Relaxed structures: Pnnm FeP2(010) on I-42d CuInSe2(101)

6 cells of FeP2(010) on 2 of CuInSe2(101), with [102] along [11-1]; the film is strained by −2.5% and −3.7% in the plane and +1.3% along its normal. The learned potential PET-MAD placed the film on the substrate, for up to three pairs of terminations. DFT then relaxed up to 6 Å on each side of the interface, with the rest of the substrate held and the rest of the film rigid, and the same atoms of each slab alone.

The interface (20 Cu, 48 Fe, 20 In, 96 P and 40 Se atoms), relaxed in r2SCAN+rVV10:
224
Lattice="-2.893 6.4874 0 -8.6791 -6.4874 0 0 0 61.44" pbc="T T F"
Se -7.294 -0.687 6.879
Se -1.508 -0.687 6.879
Se -9.864 -3.128 8.047
Se -6.971 3.359 8.047
In -8.242 1.174 8.255
In -2.456 1.174 8.255
In -5.763 -1.331 8.822
In -2.87 5.156 8.822
Se -10.252 0.78 9.782
Se -4.465 0.78 9.782
Cu -8.823 -3.772 10.104
Cu -5.93 2.715 10.104
Se -7.387 -1.92 10.817
Se -4.494 4.567 10.817
Cu -8.661 0.029 11.446
Cu -2.875 0.029 11.446
Se -7.245 1.921 11.973
Se -1.458 1.921 11.973
In -5.786 -2.544 12.768
In -2.893 3.944 12.768
Se -9.951 -0.599 13.415
Se -4.165 -0.599 13.415
In -8.679 -5.142 14.063
In -5.786 1.345 14.063
Se -7.233 -3.12 14.867
Se -4.34 3.367 14.867
Cu -8.679 -1.253 15.357
Cu -2.893 -1.253 15.357
Se -7.407 0.691 16.005
Se -1.621 0.691 16.005
Cu -5.786 -3.852 16.652
Cu -2.893 2.635 16.652
Se -10.126 -1.986 17.143
Se -4.34 -1.986 17.143
In -8.679 -6.451 17.947
In -5.786 0.037 17.947
Se -7.058 -4.506 18.594
Se -4.165 1.981 18.594
In -8.679 -2.562 19.242
In -5.786 3.925 19.242
Se -7.233 -0.54 20.045
Se -1.446 -0.54 20.045
Cu -8.679 1.327 20.536
Cu -2.893 1.327 20.536
Se -4.514 -3.216 21.184
Se -1.621 3.271 21.184
Cu -5.786 -1.272 21.831
Cu -2.893 5.216 21.831
Se -10.126 0.595 22.322
Se -4.34 0.595 22.322
In -8.679 -3.87 23.126
In -5.786 2.617 23.126
Se -7.058 -1.926 23.773
Se -4.165 4.561 23.773
In -8.679 0.018 24.421
In -2.893 0.018 24.421
Se -7.233 2.041 25.224
Se -1.446 2.041 25.224
Cu -5.786 -2.58 25.715
Cu -2.893 3.907 25.715
Se -10.3 -0.636 26.363
Se -4.514 -0.636 26.363
Cu -8.634 -5.133 27.039
Cu -5.89 1.218 27.053
Se -4.428 3.106 27.382
Se -7.09 -3.383 27.626
In -8.41 -1.213 28.097
In -3.018 -1.454 28.285
Se -1.352 0.442 28.888
Se -7.108 0.854 29.128
In -2.965 2.408 29.412
Se -10.152 -1.974 29.836
In -5.949 -3.898 30.124
Se -4.763 -1.499 30.236
Cu -3.37 5.738 30.872
Cu -5.911 0.521 31.199
Se -7.87 -5.123 31.458
Se -4.243 3.402 31.52
Cu -8.938 -2.958 31.582
Cu -2.904 -1.172 31.676
P -4.993 -3.676 33.025
P -0.709 -0.4 33.118
P -3.034 0.586 33.113
P -5.571 1.59 33.121
P -7.439 -2.48 33.167
P -9.778 -1.555 33.219
Fe -10.405 0.475 33.894
Fe -3.696 2.568 33.882
Fe -5.582 -1.722 34.004
Fe -1.23 1.563 33.996
Fe -6.056 3.654 33.951
Fe -7.987 -0.588 34.081
P -8.551 1.429 34.604
P -4.205 4.584 34.632
P -8.052 -4.018 34.662
P -3.71 -0.822 34.667
P -6.126 0.265 34.739
P -1.843 3.527 34.684
P -5.899 -2.405 35.999
P -8.324 -1.311 36.038
P -10.71 -0.247 35.957
P -1.553 0.841 35.994
P -3.97 1.9 35.964
P -6.379 2.992 35.983
Fe -7.742 -3.293 36.748
Fe -3.398 -0.06 36.746
Fe -8.223 2.121 36.74
Fe -3.877 5.352 36.725
Fe -10.171 -2.223 36.759
Fe -5.809 1.027 36.763
P -7.177 -5.276 37.483
P -9.587 -4.188 37.505
P -2.83 -2.03 37.493
P -5.246 -0.944 37.508
P -7.663 0.153 37.523
P -3.332 3.369 37.487
P -5.011 -3.653 38.825
P -7.422 -2.572 38.825
P -9.832 -1.491 38.825
P -0.671 -0.41 38.825
P -3.082 0.671 38.825
P -5.493 1.753 38.825
Fe -5.574 -1.672 39.583
Fe -7.985 -0.591 39.583
Fe -10.396 0.49 39.583
Fe -1.234 1.571 39.583
Fe -3.645 2.652 39.583
Fe -6.056 3.734 39.583
P -8.065 -4.018 40.345
P -3.726 -0.774 40.345
P -6.137 0.307 40.345
P -8.547 1.388 40.345
P -1.797 3.551 40.345
P -4.208 4.632 40.345
P -5.894 -2.395 41.672
P -8.305 -1.314 41.672
P -10.716 -0.233 41.672
P -1.554 0.848 41.672
P -3.965 1.93 41.672
P -6.376 3.011 41.672
Fe -7.744 -3.294 42.432
Fe -10.155 -2.213 42.432
Fe -3.405 -0.05 42.432
Fe -5.816 1.031 42.432
Fe -8.226 2.112 42.432
Fe -3.887 5.356 42.432
P -7.182 -5.274 43.19
P -9.593 -4.193 43.19
P -2.842 -2.03 43.19
P -5.253 -0.949 43.19
P -7.664 0.132 43.19
P -3.324 3.376 43.19
P -5.011 -3.653 44.52
P -7.422 -2.572 44.52
P -9.832 -1.491 44.52
P -0.671 -0.41 44.52
P -3.082 0.671 44.52
P -5.493 1.753 44.52
Fe -5.574 -1.672 45.277
Fe -7.985 -0.591 45.277
Fe -10.396 0.49 45.277
Fe -1.234 1.571 45.277
Fe -3.645 2.652 45.277
Fe -6.056 3.734 45.277
P -8.065 -4.018 46.039
P -3.726 -0.774 46.039
P -6.137 0.307 46.039
P -8.547 1.388 46.039
P -1.797 3.551 46.039
P -4.208 4.632 46.039
P -5.894 -2.395 47.366
P -8.305 -1.314 47.366
P -10.716 -0.233 47.366
P -1.554 0.848 47.366
P -3.965 1.93 47.366
P -6.376 3.011 47.366
Fe -7.744 -3.294 48.127
Fe -10.155 -2.213 48.127
Fe -3.405 -0.05 48.127
Fe -5.816 1.031 48.127
Fe -8.226 2.112 48.127
Fe -3.887 5.356 48.127
P -7.182 -5.274 48.884
P -9.593 -4.193 48.884
P -2.842 -2.03 48.884
P -5.253 -0.949 48.884
P -7.664 0.132 48.884
P -3.324 3.376 48.884
P -5.009 -3.644 50.194
P -7.42 -2.563 50.194
P -9.831 -1.482 50.194
P -0.67 -0.401 50.194
P -3.081 0.681 50.194
P -5.492 1.762 50.194
Fe -5.58 -1.68 50.948
Fe -7.99 -0.599 50.948
Fe -10.401 0.483 50.948
Fe -1.24 1.564 50.948
Fe -3.651 2.645 50.948
Fe -6.062 3.726 50.948
P -8.072 -4.029 51.7
P -3.733 -0.785 51.7
P -6.144 0.296 51.7
P -8.555 1.377 51.7
P -1.804 3.539 51.7
P -4.215 4.621 51.7
P -5.919 -2.442 53.038
P -8.329 -1.361 53.038
P -10.74 -0.28 53.038
P -1.579 0.802 53.038
P -3.99 1.883 53.038
P -6.401 2.964 53.038
Fe -7.782 -3.371 53.69
Fe -10.193 -2.29 53.69
Fe -3.442 -0.127 53.69
Fe -5.853 0.954 53.69
Fe -8.264 2.035 53.69
Fe -3.924 5.279 53.69
P -7.217 -5.345 54.631
P -9.628 -4.264 54.631
P -2.878 -2.102 54.631
P -5.288 -1.02 54.631
P -7.699 0.061 54.631
P -3.36 3.305 54.631

The strained slab of Pnnm FeP2(010) alone (48 Fe and 96 P atoms), relaxed in r2SCAN+rVV10:
144
Lattice="-2.893 6.4874 0 -8.6791 -6.4874 0 0 0 34.56" pbc="T T F"
P -5.113 -3.656 6.458
P -7.52 -2.576 6.458
P -9.935 -1.493 6.458
P -0.769 -0.414 6.458
P -3.184 0.669 6.458
P -5.591 1.749 6.458
Fe -5.68 -1.702 7.435
Fe -8.091 -0.621 7.434
Fe -10.502 0.46 7.435
Fe -1.341 1.541 7.434
Fe -3.752 2.623 7.435
Fe -6.162 3.704 7.434
P -8.146 -3.992 8.057
P -3.806 -0.749 8.057
P -6.217 0.333 8.056
P -8.628 1.414 8.057
P -1.878 3.576 8.057
P -4.288 4.657 8.057
P -5.978 -2.378 9.423
P -8.389 -1.297 9.421
P -10.799 -0.216 9.423
P -1.638 0.865 9.421
P -4.049 1.947 9.423
P -6.46 3.028 9.421
Fe -7.821 -3.265 10.17
Fe -10.231 -2.184 10.17
Fe -3.481 -0.022 10.17
Fe -5.892 1.059 10.17
Fe -8.303 2.141 10.17
Fe -3.963 5.384 10.17
P -7.254 -5.237 10.925
P -9.665 -4.156 10.924
P -2.914 -1.993 10.924
P -5.325 -0.912 10.925
P -7.736 0.169 10.924
P -3.396 3.413 10.925
P -5.088 -3.625 12.25
P -7.498 -2.544 12.25
P -9.909 -1.463 12.25
P -0.748 -0.382 12.25
P -3.159 0.699 12.25
P -5.57 1.781 12.25
Fe -5.651 -1.644 13.007
Fe -8.062 -0.563 13.007
Fe -10.472 0.518 13.007
Fe -1.311 1.599 13.007
Fe -3.722 2.68 13.007
Fe -6.133 3.762 13.007
P -8.142 -3.99 13.769
P -3.803 -0.746 13.769
P -6.213 0.335 13.769
P -8.624 1.416 13.769
P -1.874 3.579 13.769
P -4.285 4.66 13.769
P -5.971 -2.367 15.096
P -8.382 -1.286 15.096
P -10.793 -0.205 15.096
P -1.631 0.876 15.096
P -4.042 1.958 15.096
P -6.453 3.039 15.096
Fe -7.821 -3.266 15.857
Fe -10.232 -2.185 15.857
Fe -3.482 -0.022 15.857
Fe -5.892 1.059 15.857
Fe -8.303 2.14 15.857
Fe -3.964 5.384 15.857
P -7.259 -5.246 16.614
P -9.669 -4.165 16.614
P -2.919 -2.002 16.614
P -5.33 -0.921 16.614
P -7.741 0.16 16.614
P -3.401 3.404 16.614
P -5.088 -3.625 17.944
P -7.498 -2.544 17.944
P -9.909 -1.463 17.944
P -0.748 -0.382 17.944
P -3.159 0.699 17.944
P -5.57 1.781 17.944
Fe -5.651 -1.644 18.701
Fe -8.062 -0.563 18.701
Fe -10.472 0.518 18.701
Fe -1.311 1.599 18.701
Fe -3.722 2.68 18.701
Fe -6.133 3.762 18.701
P -8.142 -3.99 19.463
P -3.803 -0.746 19.463
P -6.213 0.335 19.463
P -8.624 1.416 19.463
P -1.874 3.579 19.463
P -4.285 4.66 19.463
P -5.971 -2.367 20.79
P -8.382 -1.286 20.79
P -10.793 -0.205 20.79
P -1.631 0.876 20.79
P -4.042 1.958 20.79
P -6.453 3.039 20.79
Fe -7.821 -3.266 21.551
Fe -10.232 -2.185 21.551
Fe -3.482 -0.022 21.551
Fe -5.892 1.059 21.551
Fe -8.303 2.14 21.551
Fe -3.964 5.384 21.551
P -7.259 -5.246 22.309
P -9.669 -4.165 22.309
P -2.919 -2.002 22.309
P -5.33 -0.921 22.309
P -7.741 0.16 22.309
P -3.401 3.404 22.309
P -5.086 -3.616 23.619
P -7.497 -2.535 23.619
P -9.908 -1.454 23.619
P -0.747 -0.373 23.619
P -3.158 0.709 23.619
P -5.568 1.79 23.619
Fe -5.656 -1.652 24.372
Fe -8.067 -0.571 24.372
Fe -10.478 0.51 24.372
Fe -1.317 1.592 24.372
Fe -3.728 2.673 24.372
Fe -6.138 3.754 24.372
P -8.149 -4.001 25.124
P -3.81 -0.757 25.124
P -6.221 0.324 25.124
P -8.631 1.405 25.124
P -1.881 3.567 25.124
P -4.292 4.649 25.124
P -5.995 -2.414 26.462
P -8.406 -1.333 26.462
P -10.817 -0.252 26.462
P -1.656 0.83 26.462
P -4.067 1.911 26.462
P -6.478 2.992 26.462
Fe -7.858 -3.343 27.114
Fe -10.269 -2.262 27.114
Fe -3.519 -0.099 27.114
Fe -5.93 0.982 27.114
Fe -8.341 2.063 27.114
Fe -4.001 5.307 27.114
P -7.294 -5.317 28.055
P -2.954 -2.074 28.055
P -5.365 -0.992 28.055
P -7.776 0.089 28.055
P -1.026 2.251 28.055
P -3.437 3.333 28.055

The interface (20 Cu, 48 Fe, 20 In, 96 P and 40 Se atoms), relaxed in r2SCAN+rVV10:
224
Lattice="-2.893 6.4874 0 -8.6791 -6.4874 0 0 0 61.44" pbc="T T F"
Se -7.071 -4.429 6.752
Se -4.178 2.059 6.752
Cu -8.678 -5.808 7.526
Cu -5.785 0.68 7.526
Cu -8.384 -3.112 8.12
Cu -5.491 3.376 8.12
Se -7.375 -0.758 8.3
Se -1.589 -0.758 8.3
In -8.797 1.386 8.944
In -3.01 1.387 8.944
Se -10.034 -3.203 9.758
Se -7.141 3.284 9.758
In -5.808 -1.179 10.348
In -2.915 5.309 10.348
Se -10.117 0.802 11.15
Se -4.331 0.802 11.15
Cu -8.679 -3.834 11.642
Cu -5.786 2.654 11.642
Se -7.407 -1.889 12.289
Se -4.514 4.598 12.289
Cu -8.679 0.055 12.937
Cu -2.893 0.055 12.937
Se -7.233 1.921 13.428
Se -1.446 1.921 13.428
In -5.786 -2.544 14.231
In -2.893 3.944 14.231
Se -9.951 -0.599 14.879
Se -4.165 -0.599 14.879
In -8.679 -5.142 15.526
In -5.786 1.345 15.526
Se -7.233 -3.12 16.33
Se -4.34 3.367 16.33
Cu -8.679 -1.253 16.821
Cu -2.893 -1.253 16.821
Se -7.407 0.691 17.468
Se -1.621 0.691 17.468
Cu -5.786 -3.852 18.116
Cu -2.893 2.635 18.116
Se -10.126 -1.986 18.607
Se -4.34 -1.986 18.607
In -8.679 -6.451 19.41
In -5.786 0.037 19.41
Se -7.058 -4.506 20.058
Se -4.165 1.981 20.058
In -8.679 -2.562 20.705
In -5.786 3.925 20.705
Se -7.233 -0.54 21.509
Se -1.446 -0.54 21.509
Cu -8.679 1.327 22
Cu -2.893 1.327 22
Se -4.514 -3.216 22.647
Se -1.621 3.271 22.647
Cu -5.786 -1.272 23.294
Cu -2.893 5.216 23.294
Se -10.126 0.595 23.785
Se -4.34 0.595 23.785
In -8.679 -3.87 24.589
In -5.786 2.617 24.589
Se -7.058 -1.926 25.236
Se -4.165 4.561 25.236
In -8.679 0.018 25.884
In -2.893 0.018 25.884
Se -7.308 2.095 26.613
Se -1.44 2.052 26.69
Cu -2.924 3.893 27.187
Cu -5.918 -2.613 27.271
Se -10.273 -0.681 27.794
Se -4.581 -0.658 27.779
Cu -5.811 1.317 28.278
Cu -8.541 -5.14 28.384
Se -4.49 3.217 28.901
Se -7.118 -3.389 29.222
In -8.543 -1.269 29.697
In -2.957 -1.194 29.763
Se -1.264 0.67 30.204
Se -7.084 0.754 30.186
In -2.824 2.643 30.791
Se -10.326 -1.682 31.544
In -5.875 -4.26 31.554
Se -4.304 -0.239 31.989
P -7.78 -0.617 33.222
P -1.042 1.541 33.244
P -5.833 3.619 33.154
P -10.239 0.551 33.27
P -3.534 2.556 33.287
P -5.379 -1.65 33.489
Fe -9.669 -1.467 34.043
Fe -4.854 -3.618 34.061
Fe -7.251 -2.559 34.142
Fe -2.958 0.599 34.107
Fe -3.406 6.069 34.127
Fe -5.359 1.694 34.171
P -2.833 4.058 34.748
P -6.7 -4.563 34.821
P -9.135 -3.496 34.79
P -2.355 -1.404 34.758
P -7.229 0.817 34.785
P -4.762 -0.22 34.964
P -4.542 -2.964 36.134
P -9.374 -0.794 36.105
P -0.21 0.282 36.128
P -2.596 1.344 36.123
P -6.968 -1.873 36.151
P -5.042 2.434 36.15
Fe -9.455 -4.225 36.895
Fe -5.115 -0.992 36.93
Fe -7.542 0.097 36.899
Fe -9.94 1.175 36.89
Fe -3.185 3.315 36.864
Fe -5.598 4.404 36.89
P -10.025 -2.254 37.629
P -8.101 2.069 37.648
P -3.75 5.296 37.633
P -7.615 -3.345 37.65
P -3.256 -0.105 37.651
P -5.697 0.98 37.664
P -5.444 -1.716 38.972
P -7.854 -0.635 38.972
P -10.265 0.447 38.972
P -1.104 1.528 38.972
P -3.515 2.609 38.972
P -5.926 3.69 38.972
Fe -7.291 -2.616 39.729
Fe -9.702 -1.534 39.729
Fe -2.952 0.628 39.729
Fe -5.363 1.709 39.729
Fe -7.773 2.791 39.729
Fe -3.434 6.034 39.729
P -6.729 -4.595 40.492
P -9.139 -3.514 40.492
P -2.389 -1.351 40.492
P -4.8 -0.27 40.492
P -7.211 0.811 40.492
P -2.871 4.055 40.492
P -4.56 -2.974 41.819
P -6.971 -1.893 41.819
P -9.382 -0.811 41.819
P -0.221 0.27 41.819
P -2.632 1.351 41.819
P -5.042 2.432 41.819
Fe -9.46 -4.238 42.579
Fe -5.121 -0.994 42.579
Fe -7.532 0.087 42.579
Fe -9.943 1.168 42.579
Fe -3.192 3.331 42.579
Fe -5.603 4.412 42.579
P -7.612 -3.339 43.337
P -10.023 -2.258 43.337
P -3.272 -0.095 43.337
P -5.683 0.986 43.337
P -8.094 2.067 43.337
P -3.755 5.311 43.337
P -5.444 -1.716 44.666
P -7.854 -0.635 44.666
P -10.265 0.447 44.666
P -1.104 1.528 44.666
P -3.515 2.609 44.666
P -5.926 3.69 44.666
Fe -7.291 -2.616 45.423
Fe -9.702 -1.534 45.423
Fe -2.952 0.628 45.423
Fe -5.363 1.709 45.423
Fe -7.773 2.791 45.423
Fe -3.434 6.034 45.423
P -6.729 -4.595 46.186
P -9.139 -3.514 46.186
P -2.389 -1.351 46.186
P -4.8 -0.27 46.186
P -7.211 0.811 46.186
P -2.871 4.055 46.186
P -4.56 -2.974 47.513
P -6.971 -1.893 47.513
P -9.382 -0.811 47.513
P -0.221 0.27 47.513
P -2.632 1.351 47.513
P -5.042 2.432 47.513
Fe -9.46 -4.238 48.273
Fe -5.121 -0.994 48.273
Fe -7.532 0.087 48.273
Fe -9.943 1.168 48.273
Fe -3.192 3.331 48.273
Fe -5.603 4.412 48.273
P -7.612 -3.339 49.031
P -10.023 -2.258 49.031
P -3.272 -0.095 49.031
P -5.683 0.986 49.031
P -8.094 2.067 49.031
P -3.755 5.311 49.031
P -5.445 -1.725 50.341
P -7.856 -0.644 50.341
P -10.267 0.437 50.341
P -1.105 1.519 50.341
P -3.516 2.6 50.341
P -5.927 3.681 50.341
Fe -7.286 -2.608 51.095
Fe -9.696 -1.527 51.095
Fe -2.946 0.636 51.095
Fe -5.357 1.717 51.095
Fe -7.768 2.798 51.095
Fe -3.428 6.042 51.095
P -6.721 -4.584 51.847
P -9.132 -3.502 51.847
P -2.382 -1.34 51.847
P -4.793 -0.259 51.847
P -7.204 0.822 51.847
P -2.864 4.066 51.847
P -4.535 -2.927 53.184
P -6.946 -1.846 53.184
P -9.357 -0.765 53.184
P -0.196 0.317 53.184
P -2.607 1.398 53.184
P -5.018 2.479 53.184
Fe -7.012 -5.242 53.837
Fe -9.423 -4.161 53.837
Fe -2.673 -1.998 53.837
Fe -5.083 -0.917 53.837
Fe -7.494 0.164 53.837
Fe -3.155 3.408 53.837
P -7.577 -3.268 54.778
P -9.988 -2.186 54.778
P -3.237 -0.024 54.778
P -5.648 1.057 54.778
P -8.059 2.138 54.778
P -3.719 5.382 54.778
